Relaxed surfaces of Pb8Fe2O11 (P4/nnc)

Miller indices refer to the conventional cell with roughly a = 8.8 Å, c = 10.9 Å. A slab's termination, or an adsorbate's site, needn't be the most stable one. Unless it was free, the lattice is the bulk crystal's, which may come from another functional.

A (001) slab with CO added as an adsorbate (1 C, 8 Fe, 45 O and 32 Pb atoms, net moment 2 μB), relaxed in r2SCAN with the first 53 atoms held:
86
Lattice="8.8086 0 0 0 17.6172 0 0 0 25.2902" pbc="T T F"
O 4.404 13.213 6.727
Pb 2.589 0.904 7.516
Pb 7.827 2.602 7.463
Pb 0.982 6.206 7.463
Pb 6.22 7.905 7.516
Pb 2.696 9.875 7.518
Pb 6.113 16.551 7.518
Pb 7.823 11.515 7.621
Pb 0.986 14.911 7.621
Fe 4.404 13.213 8.353
O 0 4.404 8.543
Fe 4.404 4.404 8.485
O 4.449 8.861 8.635
O 4.36 17.565 8.635
O 7.075 0.749 8.682
O 0.739 1.661 8.736
O 3.481 2.66 8.727
O 6.13 3.492 8.737
O 2.678 5.316 8.737
O 5.327 6.148 8.727
O 8.069 7.147 8.736
O 1.733 8.059 8.682
O 7.166 9.628 8.812
O 0.84 10.531 8.764
O 0 13.213 8.821
O 7.969 15.895 8.764
O 1.643 16.798 8.812
O 3.568 11.539 8.891
O 5.24 14.887 8.891
O 6.134 12.35 8.984
O 2.675 14.076 8.984
Fe 0.068 8.827 9.539
Fe 8.741 17.599 9.539
Pb 5.369 1.633 9.876
Pb 1.631 3.425 9.863
Pb 7.178 5.384 9.863
Pb 3.439 7.176 9.876
Pb 5.421 10.443 10.014
Pb 3.388 15.983 10.014
Pb 1.668 12.2 10.051
Pb 7.14 14.225 10.051
O 8.7 0 11.398
O 0.108 8.809 11.398
Pb 7.141 3.392 12.744
Pb 1.668 5.416 12.744
Pb 3.387 1.635 12.781
Pb 5.421 7.174 12.781
Pb 3.44 10.441 12.919
Pb 7.178 12.234 12.933
Pb 1.631 14.192 12.933
Pb 5.369 15.985 12.919
Fe 8.741 0.019 13.256
Fe 0.068 8.79 13.256
O 2.673 3.541 13.813
O 6.135 5.267 13.813
O 5.239 2.729 13.903
O 3.569 6.079 13.904
O 1.649 0.81 13.99
O 7.963 1.711 14.027
O 0 4.404 13.976
O 0.845 7.098 14.028
O 7.16 7.998 13.99
O 8.061 10.481 14.047
O 5.312 11.461 13.952
O 3.497 14.965 13.951
O 0.747 15.944 14.046
O 4.377 0.045 14.134
O 4.431 8.764 14.134
O 1.722 9.589 14.129
O 7.087 16.836 14.129
O 2.759 12.345 14.16
O 6.051 14.08 14.158
O 0 13.212 14.267
Fe 4.404 4.404 14.442
Fe 4.405 13.212 14.583
Pb 0.99 2.7 15.176
Pb 7.819 6.108 15.176
Pb 6.115 1.059 15.276
Pb 2.694 7.749 15.276
Pb 6.198 9.759 15.251
Pb 2.611 16.666 15.25
Pb 0.991 11.425 15.365
Pb 7.818 15.001 15.364
O 4.404 4.404 16.067
C 4.412 13.222 16.349
O 4.426 13.235 17.51

A (001) slab with CO added as an adsorbate (1 C, 8 Fe, 45 O and 32 Pb atoms, net moment 0.4 μB), relaxed in r2SCAN with the first 53 atoms held:
86
Lattice="8.8086 0 0 0 17.6172 0 0 0 25.2902" pbc="T T F"
O 4.404 13.213 6.727
Pb 2.589 0.904 7.516
Pb 7.827 2.602 7.463
Pb 0.982 6.206 7.463
Pb 6.22 7.905 7.516
Pb 2.696 9.875 7.518
Pb 6.113 16.551 7.518
Pb 7.823 11.515 7.621
Pb 0.986 14.911 7.621
Fe 4.404 13.213 8.353
O 0 4.404 8.543
Fe 4.404 4.404 8.485
O 4.449 8.861 8.635
O 4.36 17.565 8.635
O 7.075 0.749 8.682
O 0.739 1.661 8.736
O 3.481 2.66 8.727
O 6.13 3.492 8.737
O 2.678 5.316 8.737
O 5.327 6.148 8.727
O 8.069 7.147 8.736
O 1.733 8.059 8.682
O 7.166 9.628 8.812
O 0.84 10.531 8.764
O 0 13.213 8.821
O 7.969 15.895 8.764
O 1.643 16.798 8.812
O 3.568 11.539 8.891
O 5.24 14.887 8.891
O 6.134 12.35 8.984
O 2.675 14.076 8.984
Fe 0.068 8.827 9.539
Fe 8.741 17.599 9.539
Pb 5.369 1.633 9.876
Pb 1.631 3.425 9.863
Pb 7.178 5.384 9.863
Pb 3.439 7.176 9.876
Pb 5.421 10.443 10.014
Pb 3.388 15.983 10.014
Pb 1.668 12.2 10.051
Pb 7.14 14.225 10.051
O 8.7 0 11.398
O 0.108 8.809 11.398
Pb 7.141 3.392 12.744
Pb 1.668 5.416 12.744
Pb 3.387 1.635 12.781
Pb 5.421 7.174 12.781
Pb 3.44 10.441 12.919
Pb 7.178 12.234 12.933
Pb 1.631 14.192 12.933
Pb 5.369 15.985 12.919
Fe 8.741 0.019 13.256
Fe 0.068 8.79 13.256
O 5.261 2.626 13.841
O 2.668 3.551 13.796
O 6.153 5.279 13.792
O 3.55 6.193 13.813
O 7.993 1.694 14.035
O 8.804 4.395 14.006
O 0.805 7.094 14.025
O 7.154 8.036 14.038
O 8.005 10.523 13.997
O 2.522 12.247 14.006
O 0.91 16.012 14.013
O 1.684 0.848 14.057
O 1.693 9.583 14.101
O 5.246 11.63 14.123
O 7.153 16.787 14.086
O 4.387 17.555 14.093
O 4.46 8.855 14.186
O 3.511 14.798 14.153
O 8.748 13.311 14.254
Fe 4.403 4.417 14.503
Fe 4.141 13.091 14.456
O 6.253 14.34 14.622
Pb 1.045 2.765 15.213
Pb 7.791 6.075 15.195
Pb 6.14 1.111 15.252
Pb 2.692 7.692 15.265
Pb 6.208 9.686 15.32
Pb 0.892 11.387 15.334
Pb 2.645 16.788 15.314
Pb 8.187 15.223 15.518
C 5.53 13.784 15.571
O 4.374 4.441 16.206
O 5.823 13.726 16.743

A (001) slab with H2O added as an adsorbate (8 Fe, 2 H, 45 O and 32 Pb atoms), relaxed in r2SCAN with the first 53 atoms held:
87
Lattice="8.8086 0 0 0 17.6172 0 0 0 25.2902" pbc="T T F"
O 4.404 13.213 6.727
Pb 2.589 0.904 7.516
Pb 7.827 2.602 7.463
Pb 0.982 6.206 7.463
Pb 6.22 7.905 7.516
Pb 2.696 9.875 7.518
Pb 6.113 16.551 7.518
Pb 7.823 11.515 7.621
Pb 0.986 14.911 7.621
Fe 4.404 13.213 8.353
O 0 4.404 8.543
Fe 4.404 4.404 8.485
O 4.449 8.861 8.635
O 4.36 17.565 8.635
O 7.075 0.749 8.682
O 0.739 1.661 8.736
O 3.481 2.66 8.727
O 6.13 3.492 8.737
O 2.678 5.316 8.737
O 5.327 6.148 8.727
O 8.069 7.147 8.736
O 1.733 8.059 8.682
O 7.166 9.628 8.812
O 0.84 10.531 8.764
O 0 13.213 8.821
O 7.969 15.895 8.764
O 1.643 16.798 8.812
O 3.568 11.539 8.891
O 5.24 14.887 8.891
O 6.134 12.35 8.984
O 2.675 14.076 8.984
Fe 0.068 8.827 9.539
Fe 8.741 17.599 9.539
Pb 5.369 1.633 9.876
Pb 1.631 3.425 9.863
Pb 7.178 5.384 9.863
Pb 3.439 7.176 9.876
Pb 5.421 10.443 10.014
Pb 3.388 15.983 10.014
Pb 1.668 12.2 10.051
Pb 7.14 14.225 10.051
O 8.7 0 11.398
O 0.108 8.809 11.398
Pb 7.141 3.392 12.744
Pb 1.668 5.416 12.744
Pb 3.387 1.635 12.781
Pb 5.421 7.174 12.781
Pb 3.44 10.441 12.919
Pb 7.178 12.234 12.933
Pb 1.631 14.192 12.933
Pb 5.369 15.985 12.919
Fe 8.741 0.019 13.256
Fe 0.068 8.79 13.256
O 2.633 3.536 13.731
O 6.096 5.248 13.802
O 8.787 4.423 13.945
O 1.65 0.796 13.951
O 7.946 1.716 14.014
O 5.225 2.772 13.987
O 3.577 6.035 14.013
O 7.175 7.961 13.96
O 0.867 7.101 14.063
O 4.451 8.744 14.132
O 1.717 9.588 14.093
O 8.046 10.458 14.066
O 5.322 11.468 14.079
O 2.679 12.315 14.064
O 6.131 14.12 14.051
O 3.489 14.969 14.063
O 0.736 15.943 14.069
O 7.081 16.854 14.123
O 4.382 0.068 14.172
O 8.806 13.202 14.245
Fe 4.404 13.216 14.311
Fe 4.43 4.418 14.456
Pb 1.005 2.728 15.163
Pb 7.88 6.108 15.188
Pb 6.127 1.049 15.299
Pb 2.675 7.765 15.329
Pb 6.21 9.701 15.268
Pb 0.978 11.411 15.329
Pb 7.827 15.007 15.334
Pb 2.59 16.72 15.272
O 4.115 4.253 16.091
H 2.744 4.862 16.481
O 1.817 5.244 16.668
H 1.724 5.201 17.623

A (001) slab with H2O added as an adsorbate (8 Fe, 2 H, 45 O and 32 Pb atoms, net moment 0.7 μB), relaxed in r2SCAN with the first 53 atoms held:
87
Lattice="8.8086 0 0 0 17.6172 0 0 0 25.2902" pbc="T T F"
O 4.404 13.213 6.727
Pb 2.589 0.904 7.516
Pb 7.827 2.602 7.463
Pb 0.982 6.206 7.463
Pb 6.22 7.905 7.516
Pb 2.696 9.875 7.518
Pb 6.113 16.551 7.518
Pb 7.823 11.515 7.621
Pb 0.986 14.911 7.621
Fe 4.404 13.213 8.353
O 0 4.404 8.543
Fe 4.404 4.404 8.485
O 4.449 8.861 8.635
O 4.36 17.565 8.635
O 7.075 0.749 8.682
O 0.739 1.661 8.736
O 3.481 2.66 8.727
O 6.13 3.492 8.737
O 2.678 5.316 8.737
O 5.327 6.148 8.727
O 8.069 7.147 8.736
O 1.733 8.059 8.682
O 7.166 9.628 8.812
O 0.84 10.531 8.764
O 0 13.213 8.821
O 7.969 15.895 8.764
O 1.643 16.798 8.812
O 3.568 11.539 8.891
O 5.24 14.887 8.891
O 6.134 12.35 8.984
O 2.675 14.076 8.984
Fe 0.068 8.827 9.539
Fe 8.741 17.599 9.539
Pb 5.369 1.633 9.876
Pb 1.631 3.425 9.863
Pb 7.178 5.384 9.863
Pb 3.439 7.176 9.876
Pb 5.421 10.443 10.014
Pb 3.388 15.983 10.014
Pb 1.668 12.2 10.051
Pb 7.14 14.225 10.051
O 8.7 0 11.398
O 0.108 8.809 11.398
Pb 7.141 3.392 12.744
Pb 1.668 5.416 12.744
Pb 3.387 1.635 12.781
Pb 5.421 7.174 12.781
Pb 3.44 10.441 12.919
Pb 7.178 12.234 12.933
Pb 1.631 14.192 12.933
Pb 5.369 15.985 12.919
Fe 8.741 0.019 13.256
Fe 0.068 8.79 13.256
O 5.259 2.687 13.849
O 2.675 3.534 13.833
O 6.134 5.275 13.831
O 3.55 6.123 13.851
O 1.649 0.803 13.998
O 7.988 1.716 14.024
O -0.001 4.407 14.007
O 0.825 7.094 14.022
O 7.159 8.011 14
O 1.725 9.571 14.108
O 8.066 10.483 14.069
O 5.329 11.477 14.06
O 2.701 12.297 14.08
O 6.119 14.111 14.065
O 3.466 14.962 14.091
O 0.735 15.95 14.058
O 7.073 16.859 14.107
O 4.352 0.04 14.162
O 4.448 8.779 14.16
O 0.006 13.211 14.251
Fe 4.423 13.188 14.448
Fe 4.405 4.404 14.466
Pb 0.994 2.722 15.192
Pb 7.811 6.097 15.19
Pb 6.109 1.096 15.263
Pb 2.699 7.714 15.262
Pb 6.219 9.696 15.282
Pb 0.968 11.393 15.321
Pb 7.827 15.023 15.329
Pb 2.573 16.754 15.263
O 4.405 4.404 16.125
O 4.06 13.649 16.649
H 3.502 14.435 16.56
H 3.508 12.991 17.086

A (001) slab (8 Fe, 44 O and 32 Pb atoms), relaxed in r2SCAN with the first 53 atoms held:
84
Lattice="8.8086 0 0 0 17.6172 0 0 0 25.2902" pbc="T T F"
O 4.404 13.213 6.727
Pb 2.589 0.904 7.516
Pb 7.827 2.602 7.463
Pb 0.982 6.206 7.463
Pb 6.22 7.905 7.516
Pb 2.696 9.875 7.518
Pb 6.113 16.551 7.518
Pb 7.823 11.515 7.621
Pb 0.986 14.911 7.621
Fe 4.404 13.213 8.353
O 0 4.404 8.543
Fe 4.404 4.404 8.485
O 4.449 8.861 8.635
O 4.36 17.565 8.635
O 7.075 0.749 8.682
O 0.739 1.661 8.736
O 3.481 2.66 8.727
O 6.13 3.492 8.737
O 2.678 5.316 8.737
O 5.327 6.148 8.727
O 8.069 7.147 8.736
O 1.733 8.059 8.682
O 7.166 9.628 8.812
O 0.84 10.531 8.764
O 0 13.213 8.821
O 7.969 15.895 8.764
O 1.643 16.798 8.812
O 3.568 11.539 8.891
O 5.24 14.887 8.891
O 6.134 12.35 8.984
O 2.675 14.076 8.984
Fe 0.068 8.827 9.539
Fe 8.741 17.599 9.539
Pb 5.369 1.633 9.876
Pb 1.631 3.425 9.863
Pb 7.178 5.384 9.863
Pb 3.439 7.176 9.876
Pb 5.421 10.443 10.014
Pb 3.388 15.983 10.014
Pb 1.668 12.2 10.051
Pb 7.14 14.225 10.051
O 8.7 0 11.398
O 0.108 8.809 11.398
Pb 7.141 3.392 12.744
Pb 1.668 5.416 12.744
Pb 3.387 1.635 12.781
Pb 5.421 7.174 12.781
Pb 3.44 10.441 12.919
Pb 7.178 12.234 12.933
Pb 1.631 14.192 12.933
Pb 5.369 15.985 12.919
Fe 8.741 0.019 13.256
Fe 0.068 8.79 13.256
O 2.674 3.54 13.81
O 6.137 5.269 13.808
O 5.24 2.732 13.906
O 3.569 6.076 13.908
O 1.643 0.819 13.983
O 7.968 1.722 14.032
O 0 4.404 13.974
O 0.841 7.086 14.032
O 7.166 7.99 13.983
O 1.733 9.558 14.113
O 8.069 10.47 14.06
O 5.327 11.469 14.068
O 2.678 12.301 14.057
O 6.13 14.125 14.057
O 3.481 14.957 14.068
O 0.739 15.956 14.06
O 7.076 16.868 14.113
O 4.36 0.053 14.161
O 4.448 8.755 14.162
O 0 13.213 14.253
Fe 4.404 13.213 14.309
Fe 4.406 4.404 14.443
Pb 0.986 2.705 15.174
Pb 7.822 6.102 15.174
Pb 6.113 1.066 15.279
Pb 2.695 7.743 15.279
Pb 6.22 9.713 15.279
Pb 0.982 11.411 15.332
Pb 7.827 15.015 15.332
Pb 2.589 16.713 15.279
O 4.414 4.403 16.07
